Relaxed crystal structures

LiZn2Ge (Fm-3m), relaxed in r2SCAN:
{"group": "Fm-3m", "cell": {"a": 6.282}, "sites": [["Zn", "8c", 0.25, 0.25, 0.25], ["Ge", "4a", 0, 0, 0], ["Li", "4b", 0.5, 0.5, 0.5]]}

LiZn2Ge (F-43m), relaxed in r2SCAN:
{"group": "F-43m", "cell": {"a": 6.23}, "sites": [["Ge", "4a", 0, 0, 0], ["Zn", "4c", 0.25, 0.25, 0.25], ["Zn", "4b", 0.5, 0.5, 0.5], ["Li", "4d", 0.75, 0.75, 0.75]]}

LiAu2Ge (Fm-3m), relaxed in r2SCAN:
{"group": "Fm-3m", "cell": {"a": 6.395}, "sites": [["Au", "8c", 0.25, 0.25, 0.25], ["Ge", "4a", 0, 0, 0], ["Li", "4b", 0.5, 0.5, 0.5]]}

Cu2ZnGe (Fm-3m), relaxed in r2SCAN:
{"group": "Fm-3m", "cell": {"a": 5.979}, "sites": [["Cu", "8c", 0.25, 0.25, 0.25], ["Ge", "4a", 0, 0, 0], ["Zn", "4b", 0.5, 0.5, 0.5]]}

ZnAl2Ge (P4/mmm), relaxed in r2SCAN:
{"group": "P4/mmm", "cell": {"a": 4.147, "c": 3.787}, "sites": [["Zn", "1a", 0, 0, 0], ["Ge", "1c", 0.5, 0.5, 0], ["Al", "2e", 0, 0.5, 0.5]]}

Li2CuGe (F-43m), relaxed in r2SCAN:
{"group": "F-43m", "cell": {"a": 5.91}, "sites": [["Ge", "4a", 0, 0, 0], ["Cu", "4c", 0.25, 0.25, 0.25], ["Li", "4b", 0.5, 0.5, 0.5], ["Li", "4d", 0.75, 0.75, 0.75]]}
